Relaxed surfaces of Fe2Al3Si (P4mm)

Miller indices refer to the conventional cell with roughly a = 3.0 Å, c = 8.1 Å. A slab's termination, or an adsorbate's site, needn't be the most stable one. Unless it was free, the lattice is the bulk crystal's, which may come from another functional.

A (001) slab (6 Al, 4 Fe and 2 Si atoms, net moment 2.3 μB), relaxed in RPBE with the first 6 atoms held:
12
Lattice="3.0663 0 0 0 3.0663 0 0 0 28.845" pbc="T T F"
Al 1.533 1.533 5.799
Fe 0 0 7.246
Si 1.533 1.533 8.352
Al 0 0 9.812
Fe 1.533 1.533 11.073
Al 0 0 12.372
Al 1.533 1.533 13.97
Fe 0 0 15.383
Si 1.533 1.533 16.502
Al 0 0 17.963
Fe 1.533 1.533 19.258
Al 0 0 20.527

A (001) slab with O added as an adsorbate (24 Al, 16 Fe, 1 O and 8 Si atoms, net moment 7.9 μB), relaxed in RPBE with the first 24 atoms held:
49
Lattice="6.1326 0 0 0 6.1326 0 0 0 28.845" pbc="T T F"
Al 0 0 5.811
Al 3.066 0 5.811
Al 0 3.066 5.811
Al 3.066 3.066 5.811
Fe 1.533 1.533 7.082
Fe 4.599 1.533 7.082
Fe 1.533 4.599 7.082
Fe 4.599 4.599 7.082
Al 0 0 8.377
Al 3.066 0 8.377
Al 0 3.066 8.377
Al 3.066 3.066 8.377
Si 1.533 1.533 9.833
Si 4.599 1.533 9.833
Si 1.533 4.599 9.833
Si 4.599 4.599 9.833
Fe 0 0 10.963
Fe 3.066 0 10.963
Fe 0 3.066 10.963
Fe 3.066 3.066 10.963
Al 1.533 1.533 12.372
Al 4.599 1.533 12.372
Al 1.533 4.599 12.372
Al 4.599 4.599 12.372
Al 3.071 0 13.974
Al 6.128 0 13.974
Al 3.074 3.066 13.975
Al 6.125 3.066 13.975
Fe 1.533 1.532 15.248
Fe 1.533 4.6 15.248
Fe 4.599 1.521 15.292
Fe 4.599 4.612 15.292
Al 0.047 0 16.535
Al 3.019 0 16.535
Al 0.016 3.066 16.525
Al 3.05 3.066 16.525
Si 4.599 1.497 17.944
Si 4.599 4.635 17.944
Si 1.533 1.556 18.053
Si 1.533 4.576 18.053
Fe 3.131 3.066 19.019
Fe 6.068 3.066 19.019
Fe 0.028 0 19.181
Fe 3.038 0 19.181
Al 4.599 1.525 20.469
Al 4.599 4.607 20.469
Al 1.533 1.654 20.663
Al 1.533 4.478 20.663
O 1.533 3.066 21.762
